Relaxed structures from a DFT study of these cases:
- bis(ethylcyclopentadienyl)ruthenium adsorbed on a full inhibitor layer of acetic acid (bound by AcOH → C2H3O2* + ½ H2; 6.8 per nm²) on bare Co(0001)
- the reaction Ru(EtCp)2 → C14H17Ru* + H* (by C-H scission; Ru(EtCp)2 = bis(ethylcyclopentadienyl)ruthenium) at a full inhibitor layer of acetic acid (bound by AcOH → C2H3O2* + ½ H2; 6.8 per nm²) on bare Co(0001)
- the reaction Ru(EtCp)2 → Ru(EtCp)* + EtCp* (Ru(EtCp)2 = bis(ethylcyclopentadienyl)ruthenium) at a full inhibitor layer of acetic acid (bound by AcOH → C2H3O2* + ½ H2; 6.8 per nm²) on bare Co(0001)
- the reaction [C2H3O2]* + Ru(EtCp)2 → EtCp* + [C2H3O2]Ru(EtCp)* (Ru(EtCp)2 = bis(ethylcyclopentadienyl)ruthenium) at a full inhibitor layer of acetic acid (bound by AcOH → C2H3O2* + ½ H2; 6.8 per nm²) on bare Co(0001)
- bis(ethylcyclopentadienyl)ruthenium adsorbed on a full inhibitor layer of acetic acid (bound by AcOH → C2H3O2* + ½ H2; 6.8 per nm²), less one molecule per cell, on bare Co(0001)
- the reaction Ru(EtCp)2 → C14H17Ru* + H* (by C-H scission; Ru(EtCp)2 = bis(ethylcyclopentadienyl)ruthenium) at a full inhibitor layer of acetic acid (bound by AcOH → C2H3O2* + ½ H2; 6.8 per nm²), less one molecule per cell, on bare Co(0001)
- the reaction Ru(EtCp)2 → Ru(EtCp)* + EtCp* (Ru(EtCp)2 = bis(ethylcyclopentadienyl)ruthenium) at a full inhibitor layer of acetic acid (bound by AcOH → C2H3O2* + ½ H2; 6.8 per nm²), less one molecule per cell, on bare Co(0001)

They can include metastable forms and reference structures, such as a clean host or a free molecule. Learned potentials proposed many of the starting structures, and made any amorphous part.

A slab (C34Co112H48O20Ru, net moment 202.8 μB), relaxed in r2SCAN+rVV10 with the first 56 atoms held:
215
Lattice="13.0347 0 0 -6.5174 11.2884 0 0 0 30" pbc="T T F"
Co 3.724 0.537 6
Co 10.242 0.537 6
Co -0.466 1.344 6
Co 6.052 1.344 6
Co 1.862 2.15 6
Co 8.38 2.15 6
Co 4.19 2.957 6
Co 10.707 2.957 6
Co 0 3.763 6
Co 6.517 3.763 6
Co 2.328 4.569 6
Co 8.845 4.569 6
Co -1.862 5.375 6
Co 4.655 5.375 6
Co 0.465 6.182 6
Co 6.983 6.182 6
Co -3.724 6.988 6
Co 2.793 6.988 6
Co -1.397 7.794 6
Co 5.121 7.794 6
Co 0.931 8.601 6
Co 7.448 8.601 6
Co -3.259 9.407 6
Co 3.259 9.407 6
Co -0.931 10.213 6
Co 5.586 10.213 6
Co -5.121 11.02 6
Co 1.397 11.02 6
Co 5.121 0.269 8.001
Co 11.638 0.269 8.001
Co 0.931 1.075 8.001
Co 7.448 1.075 8.001
Co 3.259 1.881 8.001
Co 9.776 1.881 8.001
Co -0.931 2.688 8.001
Co 5.586 2.688 8.001
Co 1.397 3.494 8.001
Co 7.914 3.494 8.001
Co 3.724 4.3 8.001
Co 10.242 4.3 8.001
Co -0.465 5.107 8.001
Co 6.052 5.107 8.001
Co 1.862 5.913 8.001
Co 8.38 5.913 8.001
Co -2.328 6.719 8.001
Co 4.19 6.719 8.001
Co 0 7.526 8.001
Co 6.517 7.526 8.001
Co -4.19 8.332 8.001
Co 2.328 8.332 8.001
Co -1.862 9.138 8.001
Co 4.655 9.138 8.001
Co 0.466 9.945 8.001
Co 6.983 9.945 8.001
Co -3.724 10.751 8.001
Co 2.793 10.751 8.001
Co 10.257 0.533 10.034
Co -0.468 1.356 10.017
Co 1.891 2.164 10.029
Co 8.381 2.178 10.023
Co 10.731 2.985 10.049
Co 2.337 4.566 10.046
Co 0.459 6.199 10.042
Co 7.008 6.173 10.042
Co 2.819 7.001 10.023
Co 7.468 8.615 10.033
Co 3.282 9.431 10.045
Co 3.737 0.548 10.102
Co 6.036 1.354 10.068
Co 4.209 2.97 10.07
Co -0.002 3.759 10.071
Co 6.533 3.764 10.075
Co 8.859 4.571 10.109
Co -1.864 5.392 10.078
Co 4.651 5.377 10.093
Co -3.701 6.98 10.075
Co -1.391 7.805 10.102
Co 5.113 7.795 10.063
Co 0.917 8.619 10.068
Co -3.225 9.431 10.061
Co -0.918 10.231 10.094
Co 5.61 10.193 10.094
Co -5.105 10.995 10.071
Co 1.409 11.01 10.066
Co 0.945 1.116 11.863
Co 7.458 1.09 11.892
Co 9.796 1.883 11.885
Co 1.897 5.953 11.894
Co 6.547 7.559 11.897
Co 2.34 8.365 11.918
Co 11.674 0.27 11.962
Co 3.191 1.897 12.032
Co -0.93 2.624 12.018
Co 5.583 2.714 12.035
Co 1.385 3.572 12.017
Co 3.683 4.284 12.018
Co 10.28 4.293 12.05
Co -0.435 5.113 11.981
Co 6.068 5.122 11.981
Co 8.369 5.902 12.029
Co 0.022 7.512 12.023
Co -4.173 8.329 11.95
Co 4.627 9.12 12.022
Co -1.856 9.16 12.046
Co -3.727 10.763 12.044
Co 2.824 10.814 12.026
Co 5.149 0.297 12.069
Co 7.94 3.459 12.07
Co -2.314 6.718 12.08
Co 4.287 6.725 12.119
Co 0.518 9.952 12.071
Co 6.973 10.012 12.144
O 2.532 7.126 13.555
O 7.593 8.246 13.608
O 0.545 4.4 13.731
O 5.284 5.921 13.778
O 6.012 10.911 13.787
O 2.555 1.809 13.937
O 5.26 0.474 14.031
O -0.658 2.547 14.043
O 5.59 2.681 13.996
O 8.217 3.202 14.02
O 10.224 4.185 14.008
O 3.599 4.485 14.041
O 0.368 7.293 14.041
O -1.922 9.075 13.981
O 0.832 9.966 14.042
O -4.057 10.86 14.013
O 2.678 11.227 13.994
O 8.104 6.119 14.054
O -2.311 6.877 14.05
O 4.674 9.145 14.065
C 1.542 7.155 14.398
C 7.765 7.248 14.428
C 2.39 0.705 14.546
C -0.069 3.549 14.485
C 4.526 5.168 14.506
C 5.312 10.115 14.519
C 5.44 1.584 14.595
C 9.239 3.673 14.594
C -2.087 7.991 14.595
C 1.738 10.629 14.601
C 1.909 6.989 15.832
C 7.504 7.552 15.865
C 2.033 0.795 16.004
C -0.033 3.842 15.951
C 4.832 5.158 15.971
H 2.16 5.938 15.99
H 6.434 7.744 15.971
C 5.288 10.42 15.985
H 11.396 0.136 16.116
H 0.97 1.041 16.065
C 5.503 1.607 16.099
C 9.298 3.587 16.096
H -0.452 4.839 16.105
H 5.843 4.763 16.093
H 2.8 7.575 16.056
C -1.99 8.055 16.096
H 8.035 8.463 16.144
C 1.727 10.691 16.106
H 1.007 3.854 16.285
H -0.947 8.258 16.348
H 6.521 1.866 16.399
H 9.811 2.66 16.369
H 4.819 6.172 16.372
H 6.306 10.422 16.375
H 8.605 0.371 16.453
H 5.234 0.637 16.512
H 2.59 1.598 16.484
H 4.842 2.382 16.485
H -0.601 3.104 16.514
H 8.295 3.569 16.519
H 9.871 4.424 16.493
H 4.123 4.538 16.516
H 7.792 6.719 16.503
H 1.081 7.265 16.48
H -2.582 8.89 16.47
H 4.685 9.693 16.522
H 2.409 9.926 16.484
H 0.728 10.488 16.486
H -4.304 11.136 16.509
H -2.305 7.119 16.555
H 3.354 8.782 18.212
H 6.03 8.412 18.29
H 1.445 5.921 18.502
H 1.035 8.403 18.492
C 3.865 7.925 18.625
C 5.282 7.732 18.669
C 3.23 6.797 19.24
H 4.441 10.774 19.18
C 5.533 6.479 19.307
C 1.759 6.54 19.353
C 0.908 7.803 19.396
H 10.31 1.093 19.548
H 6.503 6.041 19.488
H -0.151 7.557 19.48
C 4.272 5.907 19.659
C 10.818 0.225 19.971
H 4.121 4.959 20.153
H 1.578 5.938 20.248
H 1.19 8.425 20.247
H 11.807 0.55 20.301
Ru 4.509 7.818 20.692
H 2.485 10.682 20.783
C 3.496 10.922 21.123
H 6.308 9.975 21.469
C 4.098 9.691 21.726
C 5.492 9.378 21.846
H 9.898 0.39 21.909
C 3.375 8.629 22.363
C 5.622 8.136 22.539
H 2.301 8.574 22.459
H 6.549 7.639 22.781
C 4.311 7.671 22.859
H 4.071 6.763 23.39

A slab (C34Co112H48O20Ru, net moment 202.8 μB), relaxed in r2SCAN+rVV10 with the first 56 atoms held:
215
Lattice="13.0347 0 0 -6.5174 11.2884 0 0 0 30" pbc="T T F"
Co 3.724 0.537 6
Co 10.242 0.537 6
Co -0.466 1.344 6
Co 6.052 1.344 6
Co 1.862 2.15 6
Co 8.38 2.15 6
Co 4.19 2.957 6
Co 10.707 2.957 6
Co 0 3.763 6
Co 6.517 3.763 6
Co 2.328 4.569 6
Co 8.845 4.569 6
Co -1.862 5.375 6
Co 4.655 5.375 6
Co 0.465 6.182 6
Co 6.983 6.182 6
Co -3.724 6.988 6
Co 2.793 6.988 6
Co -1.397 7.794 6
Co 5.121 7.794 6
Co 0.931 8.601 6
Co 7.448 8.601 6
Co -3.259 9.407 6
Co 3.259 9.407 6
Co -0.931 10.213 6
Co 5.586 10.213 6
Co -5.121 11.02 6
Co 1.397 11.02 6
Co 5.121 0.269 8.001
Co 11.638 0.269 8.001
Co 0.931 1.075 8.001
Co 7.448 1.075 8.001
Co 3.259 1.881 8.001
Co 9.776 1.881 8.001
Co -0.931 2.688 8.001
Co 5.586 2.688 8.001
Co 1.397 3.494 8.001
Co 7.914 3.494 8.001
Co 3.724 4.3 8.001
Co 10.242 4.3 8.001
Co -0.465 5.107 8.001
Co 6.052 5.107 8.001
Co 1.862 5.913 8.001
Co 8.38 5.913 8.001
Co -2.328 6.719 8.001
Co 4.19 6.719 8.001
Co 0 7.526 8.001
Co 6.517 7.526 8.001
Co -4.19 8.332 8.001
Co 2.328 8.332 8.001
Co -1.862 9.138 8.001
Co 4.655 9.138 8.001
Co 0.466 9.945 8.001
Co 6.983 9.945 8.001
Co -3.724 10.751 8.001
Co 2.793 10.751 8.001
Co -0.472 1.357 10.018
Co 1.891 2.166 10.031
Co 8.391 2.162 10.028
Co 2.342 4.565 10.041
Co 0.463 6.198 10.046
Co 7.005 6.178 10.041
Co 2.82 7.003 10.023
Co 7.467 8.617 10.041
Co 3.281 9.437 10.045
Co 3.733 0.549 10.106
Co 10.245 0.544 10.06
Co 6.035 1.355 10.066
Co 4.209 2.963 10.081
Co 10.719 2.977 10.074
Co -0.006 3.762 10.066
Co 6.525 3.765 10.059
Co 8.864 4.584 10.075
Co -1.859 5.395 10.07
Co 4.648 5.376 10.095
Co -3.7 6.989 10.079
Co -1.388 7.809 10.101
Co 5.115 7.795 10.064
Co 0.92 8.619 10.067
Co -3.23 9.431 10.064
Co -0.92 10.231 10.095
Co 5.602 10.201 10.086
Co -5.108 10.999 10.067
Co 1.409 11.007 10.069
Co 0.939 1.12 11.862
Co 7.444 1.069 11.888
Co 1.907 5.948 11.896
Co 6.558 7.558 11.908
Co 2.343 8.349 11.92
Co 11.649 0.282 11.967
Co 3.186 1.901 12.049
Co 9.771 1.908 11.988
Co -0.931 2.624 12.016
Co 5.617 2.718 12.042
Co 7.945 3.484 11.984
Co 1.381 3.574 11.997
Co 3.694 4.27 12.024
Co 10.294 4.326 12.022
Co -0.426 5.109 11.983
Co 6.071 5.12 11.975
Co 8.368 5.885 12.019
Co 0.023 7.513 12.023
Co -4.183 8.324 11.969
Co 4.639 9.105 12.012
Co -1.865 9.168 12.046
Co -3.74 10.764 12.044
Co 2.823 10.788 12.042
Co 5.133 0.308 12.07
Co -2.313 6.731 12.075
Co 4.29 6.714 12.121
Co 0.505 9.95 12.067
Co 6.965 10.023 12.121
O 2.518 7.102 13.575
O 7.619 8.169 13.647
O 8.715 2.577 13.725
O 0.573 4.389 13.747
O 5.285 5.924 13.785
O 6.006 10.884 13.776
O 5.215 0.516 14.032
O 2.584 1.806 13.964
O -0.663 2.553 14.041
O 5.799 2.674 14.021
O 10.214 4.203 14.022
O 3.648 4.433 14.049
O 8.096 6.022 14.045
O -2.332 6.889 14.044
O 0.348 7.289 14.037
O -1.947 9.087 13.981
O 4.741 9.064 14.043
O 0.749 9.982 14.036
O -4.08 10.859 14.005
O 2.738 11 14.032
C 1.517 7.13 14.405
C 7.784 7.152 14.441
C 9.416 3.365 14.47
C -0.057 3.545 14.49
C 4.546 5.155 14.514
C 5.347 10.049 14.504
C 2.38 0.699 14.553
C 5.49 1.598 14.607
C -2.108 8.001 14.592
C 1.722 10.525 14.614
C 1.865 6.947 15.841
C 9.228 3.225 15.948
C 7.549 7.435 15.889
C 1.976 0.77 16
H 0.9 0.953 16.023
C -0.043 3.829 15.96
C 4.834 5.168 15.984
H 2.202 5.918 15.978
H 6.483 7.632 16.016
C 5.338 10.32 15.975
H 11.466 0.038 16.139
C 5.428 1.624 16.112
H -0.487 4.816 16.112
H 5.858 4.816 16.128
H 2.7 7.6 16.097
C -2.003 8.057 16.093
C 1.661 10.639 16.116
H 9.52 2.216 16.247
H 8.168 3.35 16.176
H 8.091 8.338 16.172
H 0.991 3.865 16.309
H -0.954 8.232 16.339
H 8.019 0.398 16.379
H 4.594 2.261 16.408
H 4.774 6.184 16.375
H 6.357 10.289 16.36
H 5.282 0.621 16.509
H 2.468 1.601 16.501
H 6.335 2.068 16.523
H -0.602 3.076 16.511
H 9.819 3.965 16.483
H 4.143 4.524 16.524
H 7.844 6.592 16.511
H -2.337 7.127 16.549
H 1.007 7.139 16.479
H -2.572 8.906 16.474
H 4.727 9.585 16.494
H 0.838 10.048 16.512
H -4.327 11.12 16.51
H 2.609 10.336 16.561
H 3.311 8.695 18.017
H 5.987 8.418 18.311
H 1.004 8.432 18.405
H 1.439 5.95 18.642
C 3.812 7.945 18.609
H 9.869 1.185 18.718
H 4.188 10.913 18.69
C 5.228 7.8 18.767
C 10.433 0.472 19.321
H -0.248 7.616 19.337
C 0.809 7.887 19.331
C 1.691 6.651 19.449
C 3.16 6.932 19.387
H 11.356 0.963 19.636
C 5.46 6.696 19.643
C 4.19 6.166 20.025
H 6.424 6.332 19.962
H 0.999 8.571 20.16
H 2.131 10.904 20.176
H 1.474 6.126 20.384
C 9.613 0.004 20.518
H 4.024 5.326 20.683
Ru 4.333 8.243 20.688
H 5.956 10.629 21.064
H 9.384 0.866 21.158
C 3.766 10.241 21.348
C 5.174 10.057 21.54
C 3.102 9.265 22.161
H 2.032 9.149 22.251
C 5.373 8.977 22.454
C 4.089 8.485 22.839
H 6.326 8.599 22.792
H 3.898 7.672 23.523

A slab (C34Co112H48O20Ru, net moment 202.8 μB), relaxed in r2SCAN+rVV10 with the first 56 atoms held:
215
Lattice="13.0347 0 0 -6.5174 11.2884 0 0 0 30" pbc="T T F"
Co 3.724 0.537 6
Co 10.242 0.537 6
Co -0.466 1.344 6
Co 6.052 1.344 6
Co 1.862 2.15 6
Co 8.38 2.15 6
Co 4.19 2.957 6
Co 10.707 2.957 6
Co 0 3.763 6
Co 6.517 3.763 6
Co 2.328 4.569 6
Co 8.845 4.569 6
Co -1.862 5.375 6
Co 4.655 5.375 6
Co 0.465 6.182 6
Co 6.983 6.182 6
Co -3.724 6.988 6
Co 2.793 6.988 6
Co -1.397 7.794 6
Co 5.121 7.794 6
Co 0.931 8.601 6
Co 7.448 8.601 6
Co -3.259 9.407 6
Co 3.259 9.407 6
Co -0.931 10.213 6
Co 5.586 10.213 6
Co -5.121 11.02 6
Co 1.397 11.02 6
Co 5.121 0.269 8.001
Co 11.638 0.269 8.001
Co 0.931 1.075 8.001
Co 7.448 1.075 8.001
Co 3.259 1.881 8.001
Co 9.776 1.881 8.001
Co -0.931 2.688 8.001
Co 5.586 2.688 8.001
Co 1.397 3.494 8.001
Co 7.914 3.494 8.001
Co 3.724 4.3 8.001
Co 10.242 4.3 8.001
Co -0.465 5.107 8.001
Co 6.052 5.107 8.001
Co 1.862 5.913 8.001
Co 8.38 5.913 8.001
Co -2.328 6.719 8.001
Co 4.19 6.719 8.001
Co 0 7.526 8.001
Co 6.517 7.526 8.001
Co -4.19 8.332 8.001
Co 2.328 8.332 8.001
Co -1.862 9.138 8.001
Co 4.655 9.138 8.001
Co 0.466 9.945 8.001
Co 6.983 9.945 8.001
Co -3.724 10.751 8.001
Co 2.793 10.751 8.001
Co 10.217 0.552 10.041
Co -0.424 1.343 10.012
Co 8.383 2.156 10.012
Co -0.007 3.784 10.019
Co 6.517 3.772 10.035
Co 2.347 4.57 10.045
Co 7.009 6.186 10.018
Co 2.809 6.975 10.015
Co 3.28 9.433 10.021
Co 5.604 10.204 10.049
Co 1.394 10.996 10.05
Co 3.736 0.553 10.114
Co 6.031 1.354 10.059
Co 1.885 2.145 10.08
Co 4.192 2.956 10.079
Co 10.686 2.968 10.068
Co 8.866 4.601 10.053
Co -1.853 5.386 10.08
Co 4.65 5.379 10.091
Co 0.462 6.194 10.101
Co -3.7 7.014 10.122
Co -1.387 7.803 10.089
Co 5.108 7.8 10.051
Co 0.906 8.608 10.06
Co 7.492 8.639 10.073
Co -3.238 9.418 10.068
Co -0.932 10.231 10.099
Co -5.114 11.024 10.085
Co 11.601 0.299 11.872
Co 7.457 1.067 11.869
Co -0.961 2.637 11.897
Co 1.381 3.5 11.945
Co 7.923 3.482 11.918
Co 6.531 7.559 11.865
Co 2.359 8.334 11.853
Co 0.911 1.105 12.032
Co 5.617 2.737 12.008
Co 3.708 4.257 12.012
Co 10.231 4.355 12.034
Co 6.068 5.143 11.958
Co 1.862 5.882 11.999
Co 8.351 5.9 12.006
Co -1.84 9.152 12.031
Co 4.655 9.153 12.007
Co -3.719 10.743 11.997
Co 2.811 10.752 12.006
Co 5.188 0.296 12.092
Co 3.234 1.873 12.113
Co 9.75 1.907 12.112
Co -0.341 5.082 12.146
Co -2.269 6.72 12.068
Co 4.273 6.723 12.095
Co 0.042 7.514 12.062
Co -4.229 8.311 12.125
Co 0.532 9.939 12.067
Co 6.931 9.983 12.07
H -1.337 3.988 12.761
O 2.638 7.13 13.478
O 11.385 1.545 13.56
O 8.562 2.542 13.742
C 0.837 4.493 13.84
O 5.336 5.979 13.755
H 1.334 3.491 13.879
O -3.78 10.784 13.897
O 5.553 0.559 14.035
O 5.835 2.771 13.963
O 3.744 4.445 14.01
O 8.052 5.865 13.953
O -2.122 6.85 14.04
O 4.698 8.908 13.979
O -1.774 9.053 13.962
O 0.836 9.986 14.026
O 6.649 9.981 14.041
O 2.821 10.996 13.988
O 0.489 1.306 14.074
O 3.104 1.685 14.12
O 10.02 4.195 14.051
H 1.655 5.147 14.133
O -4.576 8.054 14.068
O 0.55 7.405 14.159
C -0.702 1.324 14.417
C 1.755 7.384 14.411
C 9.221 3.359 14.49
C 4.622 5.189 14.48
C 2.893 0.53 14.588
C 5.692 1.684 14.583
C 8.245 6.931 14.595
C -1.898 7.972 14.582
C 5.7 9.373 14.591
C 1.8 10.559 14.587
H -0.867 3.655 14.891
C -0.185 4.494 15.005
H -0.814 5.383 14.969
H 3.197 8.272 15.636
H 10.945 0.626 15.845
C 11.912 1.128 15.83
C 2.334 7.619 15.76
C 4.898 5.171 15.948
C 8.994 3.32 15.966
C 2.822 0.279 16.07
C 5.667 1.76 16.085
H 5.844 4.644 16.087
C 8.253 6.823 16.095
C -1.759 8.042 16.077
C 5.755 9.155 16.081
C 1.721 10.777 16.076
H 8.059 0.549 16.25
H 1.557 2.469 16.156
H 8.059 3.844 16.175
H 2.686 6.665 16.157
H -1.217 2.106 16.312
H 8.91 2.297 16.327
C 0.546 4.431 16.316
H 5.013 6.183 16.333
H 5.742 8.083 16.276
H -0.828 8.564 16.303
H -2.945 10.814 16.311
H -4.676 11.137 16.284
H 12.667 0.572 16.38
H 4.789 2.34 16.371
H 9.137 6.248 16.375
H 7.378 6.273 16.44
H 1.6 8.034 16.441
H 5.615 0.771 16.531
H 6.543 2.293 16.451
H 9.81 3.838 16.466
H 4.109 4.646 16.481
H -1.762 7.051 16.524
H -2.582 8.628 16.488
H 6.659 9.584 16.505
H 0.896 10.217 16.509
H 8.294 7.801 16.566
H 4.877 9.587 16.563
H 2.66 10.512 16.562
H 2.982 1.165 16.674
C 1.425 3.38 16.715
H 0.169 6.424 17.243
C 0.687 5.479 17.279
C 2.141 3.79 17.881
H 10.408 2.472 18.055
C 1.686 5.102 18.232
H 9.808 5.108 18.326
H 2.892 3.218 18.407
Ru 0.048 3.725 18.407
C 11.147 2.752 18.788
H 12.421 0.914 18.941
H 2.036 5.698 19.062
H -1.4 6.705 19.066
C -0.831 1.92 19.266
C -2.836 5.115 19.347
C -1.848 4 19.488
H -3.026 7.269 19.482
C -2.281 6.495 19.674
H 9.34 4.907 19.999
C -0.131 2.647 20.276
C -0.759 3.924 20.414
H -1.989 6.569 20.724
H 0.719 2.295 20.839
H -0.454 4.703 21.096

A slab (C34Co112H48O20Ru, net moment 202.9 μB), relaxed in r2SCAN+rVV10 with the first 56 atoms held:
215
Lattice="13.0347 0 0 -6.5174 11.2884 0 0 0 30" pbc="T T F"
Co 3.724 0.537 6
Co 10.242 0.537 6
Co -0.466 1.344 6
Co 6.052 1.344 6
Co 1.862 2.15 6
Co 8.38 2.15 6
Co 4.19 2.957 6
Co 10.707 2.957 6
Co 0 3.763 6
Co 6.517 3.763 6
Co 2.328 4.569 6
Co 8.845 4.569 6
Co -1.862 5.375 6
Co 4.655 5.375 6
Co 0.465 6.182 6
Co 6.983 6.182 6
Co -3.724 6.988 6
Co 2.793 6.988 6
Co -1.397 7.794 6
Co 5.121 7.794 6
Co 0.931 8.601 6
Co 7.448 8.601 6
Co -3.259 9.407 6
Co 3.259 9.407 6
Co -0.931 10.213 6
Co 5.586 10.213 6
Co -5.121 11.02 6
Co 1.397 11.02 6
Co 5.121 0.269 8.001
Co 11.638 0.269 8.001
Co 0.931 1.075 8.001
Co 7.448 1.075 8.001
Co 3.259 1.881 8.001
Co 9.776 1.881 8.001
Co -0.931 2.688 8.001
Co 5.586 2.688 8.001
Co 1.397 3.494 8.001
Co 7.914 3.494 8.001
Co 3.724 4.3 8.001
Co 10.242 4.3 8.001
Co -0.465 5.107 8.001
Co 6.052 5.107 8.001
Co 1.862 5.913 8.001
Co 8.38 5.913 8.001
Co -2.328 6.719 8.001
Co 4.19 6.719 8.001
Co 0 7.526 8.001
Co 6.517 7.526 8.001
Co -4.19 8.332 8.001
Co 2.328 8.332 8.001
Co -1.862 9.138 8.001
Co 4.655 9.138 8.001
Co 0.466 9.945 8.001
Co 6.983 9.945 8.001
Co -3.724 10.751 8.001
Co 2.793 10.751 8.001
Co 10.221 0.548 10.044
Co -0.424 1.351 10.017
Co 8.385 2.147 10.008
Co 0.002 3.777 9.999
Co 6.517 3.773 10.033
Co 8.869 4.589 10.041
Co 6.999 6.196 10.042
Co 2.815 6.974 10.025
Co 3.284 9.426 10.017
Co 3.735 0.554 10.127
Co 6.033 1.352 10.063
Co 1.89 2.143 10.081
Co 4.192 2.957 10.08
Co 10.685 2.969 10.064
Co 2.339 4.575 10.059
Co -1.851 5.397 10.074
Co 4.65 5.375 10.094
Co 0.471 6.208 10.078
Co -3.698 7.005 10.098
Co -1.391 7.802 10.107
Co 5.124 7.793 10.075
Co 0.908 8.612 10.062
Co 7.471 8.629 10.081
Co -3.24 9.426 10.061
Co -0.93 10.231 10.097
Co 5.606 10.201 10.057
Co -5.116 11.018 10.097
Co 1.398 10.995 10.053
Co 11.605 0.3 11.879
Co 7.461 1.065 11.879
Co -0.965 2.676 11.898
Co 1.365 3.502 11.94
Co 7.925 3.472 11.901
Co 2.36 8.327 11.857
Co 0.912 1.132 12.037
Co 5.612 2.741 12.009
Co 3.692 4.255 12.016
Co 10.266 4.316 12.042
Co -0.363 5.046 12.015
Co 6.061 5.13 11.97
Co 8.36 5.843 11.969
Co 1.835 5.89 12.022
Co 6.591 7.557 11.973
Co -4.2 8.315 12.034
Co 4.661 9.129 12.001
Co -1.848 9.181 12.031
Co -3.735 10.745 12.016
Co 2.824 10.734 12.002
Co 5.192 0.308 12.1
Co 3.231 1.872 12.126
Co 9.762 1.9 12.093
Co 4.283 6.713 12.091
Co -2.312 6.76 12.116
Co 0.026 7.529 12.055
Co 0.536 9.944 12.064
Co 6.915 10.033 12.1
H -1.699 5.363 12.852
O 11.386 1.578 13.515
O 2.578 7.154 13.507
O 8.524 2.448 13.725
C 0.763 4.527 13.787
O 5.329 5.928 13.772
O 7.773 7.898 13.779
H 1.278 3.538 13.874
O -3.859 10.771 13.931
O 5.538 0.59 14.044
O 5.805 2.805 13.977
O 10.079 4.003 14.041
O 3.683 4.45 14.013
O 8.101 5.708 13.956
O 4.711 8.849 13.967
O -1.776 9.175 13.973
O 0.838 10.031 14.023
O 2.861 10.966 13.991
O 0.476 1.416 14.094
O 3.081 1.667 14.122
H 1.582 5.197 14.053
O -2.427 7.051 14.137
O 0.468 7.438 14.141
O 6.506 10.163 14.071
C -0.72 1.415 14.409
C 1.672 7.436 14.41
C 9.167 3.28 14.468
C 4.563 5.184 14.492
C 7.977 6.835 14.468
C 2.831 0.528 14.606
C 5.649 1.717 14.594
C -2.037 8.145 14.634
C 5.616 9.455 14.602
C 1.808 10.595 14.582
H -0.949 3.765 14.87
H -0.837 5.488 14.926
C -0.239 4.578 14.967
H 3.081 8.397 15.619
H 10.887 0.755 15.81
C 11.848 1.267 15.811
C 2.228 7.733 15.757
C 8.769 3.417 15.901
H 7.785 3.887 15.914
C 4.773 5.226 15.972
C 8.059 6.967 15.957
C 2.717 0.319 16.092
C 5.562 1.793 16.096
C -1.867 8.234 16.127
C 5.604 9.307 16.103
C 1.689 10.893 16.053
H 8.009 0.671 16.15
H 11.726 2.263 16.246
H 1.469 2.532 16.152
H 5.708 4.704 16.189
H 2.596 6.804 16.195
H 4.667 2.366 16.34
C 0.496 4.515 16.278
H 4.875 6.256 16.31
H 8.941 6.428 16.298
H 8.114 8.011 16.253
H -0.961 8.802 16.339
H -4.79 11.192 16.29
H 12.588 0.746 16.411
H 8.699 2.448 16.393
H 9.483 4.056 16.415
H 7.184 6.502 16.413
H 1.477 8.162 16.412
H 5.527 8.251 16.358
H -3.06 10.863 16.384
H 5.497 0.803 16.538
H 6.415 2.33 16.506
H 3.956 4.732 16.491
H 6.5 9.729 16.55
H 4.726 9.807 16.515
H 0.857 10.352 16.496
H -1.816 7.242 16.572
H -2.712 8.77 16.561
H 2.616 10.673 16.583
H 2.865 1.223 16.672
C 1.349 3.452 16.7
C 0.636 5.563 17.242
H 0.115 6.507 17.209
H 10.33 2.613 17.881
C 2.053 3.854 17.877
H -2.92 5.541 17.949
C 1.614 5.175 18.214
H 2.782 3.269 18.42
Ru -0.054 3.837 18.363
C 11.014 2.909 18.658
H 12.244 1.061 18.971
H 8.268 4.201 18.98
C -2.917 5.336 19.022
H 1.953 5.766 19.052
C -1.014 2.082 19.242
C -1.997 4.188 19.303
H 8.041 5.928 19.282
C 8.686 5.072 19.491
H -2.522 6.235 19.503
C -0.366 2.842 20.265
C -0.979 4.133 20.306
H 8.655 4.873 20.564
H 0.444 2.502 20.892
H -0.706 4.946 20.964
